Relaxed structures: Cmcm NbB(111) on Cmcm TaB(111)

1 cell of NbB(111) on 1 of TaB(111), with [10-1] along [10-1]; the film is strained by −0.5% and −0.7% in the plane and +0.3% along its normal. The learned potential PET-MAD placed the film on the substrate, for up to three pairs of terminations. DFT then relaxed up to 6 Å on each side of the interface, with the rest of the substrate held and the rest of the film rigid, and the same atoms of each slab alone.

The interface (24 B, 12 Nb and 12 Ta atoms), relaxed in r2SCAN+rVV10:
48
Lattice="4.5427 0 0 -1.179 4.4779 0 0 0 38.4" pbc="T T F"
B 1.23 3.885 6.778
Ta 0.131 0.031 6.92
Ta 2.412 1.805 7.365
B 0.141 2.53 7.353
B 3.577 3.244 8.885
Ta 1.306 3.955 9.097
Ta 0.211 1.232 9.505
B 2.48 1.944 9.702
B 1.38 2.656 11.08
Ta 3.651 3.373 11.262
Ta 2.558 0.649 11.715
B 0.286 1.364 11.902
B 3.736 2.087 13.264
Ta 1.465 2.802 13.452
Ta 0.377 0.073 13.914
B 2.644 0.787 14.098
B 1.553 1.513 15.465
Ta 3.821 2.226 15.646
Ta 1.555 3.976 16.11
B 0.46 0.211 16.293
B 3.912 0.938 17.658
Ta 1.635 1.652 17.842
Ta -0.627 3.404 18.309
B 1.64 4.116 18.491
B 1.73 0.357 19.857
Nb 3.996 1.082 20.044
Nb 1.738 2.832 20.516
B -0.539 3.556 20.7
B 2.917 4.263 22.073
Nb 1.82 0.511 22.256
Nb -0.441 2.26 22.727
B 1.827 2.986 22.913
B 0.738 3.692 24.284
Nb 3.006 4.416 24.469
Nb 1.923 1.69 24.937
B -0.348 2.414 25.128
B 3.103 3.118 26.496
Nb 0.832 3.842 26.686
Nb -0.259 1.111 27.145
B 2.017 1.848 27.336
B 0.918 2.532 28.71
Nb 3.188 3.265 28.922
Nb 2.094 0.526 29.337
B -0.179 1.26 29.556
B 3.264 1.947 31.026
Nb 0.98 2.685 31.046
Nb 4.432 0.005 31.561
B 2.167 0.641 31.654

The slab of Cmcm TaB(111) alone (12 B and 12 Ta atoms), relaxed in r2SCAN+rVV10:
24
Lattice="4.5427 0 0 -1.179 4.4779 0 0 0 25.6" pbc="T T F"
B 1.23 3.885 6.991
Ta 0.131 0.031 7.133
Ta 2.412 1.805 7.578
B 0.141 2.53 7.566
B 3.577 3.244 9.098
Ta 1.306 3.955 9.31
Ta 0.211 1.232 9.718
B 2.48 1.944 9.915
B 1.38 2.656 11.293
Ta 3.651 3.373 11.475
Ta 2.558 0.649 11.928
B 0.286 1.364 12.115
B 3.736 2.087 13.477
Ta 1.465 2.802 13.665
Ta 0.381 0.071 14.12
B 2.652 0.796 14.306
B 1.546 1.52 15.679
Ta 3.826 2.225 15.887
Ta 1.551 3.987 16.303
B 0.467 0.209 16.486
Ta 1.597 1.664 18.006
B 3.864 0.98 18.114
Ta -0.652 3.465 18.471
B 1.606 4.084 18.629

The strained slab of Cmcm NbB(111) alone (12 B and 12 Nb atoms), relaxed in r2SCAN+rVV10:
24
Lattice="4.5427 0 0 -1.179 4.4779 0 0 0 25.6" pbc="T T F"
B 1.72 0.35 6.964
Nb 3.98 1.011 7.052
Nb 1.731 2.788 7.56
B -0.558 3.528 7.562
B 2.881 4.238 9.06
Nb 1.792 0.479 9.268
Nb -0.476 2.236 9.684
B 1.801 2.959 9.903
B 0.7 3.656 11.276
Nb 2.971 4.39 11.462
Nb 1.89 1.663 11.925
B -0.381 2.387 12.116
B 3.071 3.092 13.483
Nb 0.8 3.815 13.674
Nb 4.251 1.085 14.133
B 1.984 1.821 14.324
B 0.885 2.505 15.698
Nb 3.155 3.239 15.91
Nb 2.062 0.499 16.325
B -0.212 1.234 16.544
B 3.231 1.92 18.014
Nb 0.948 2.658 18.034
Nb 3.22 4.456 18.549
B 2.134 0.615 18.642
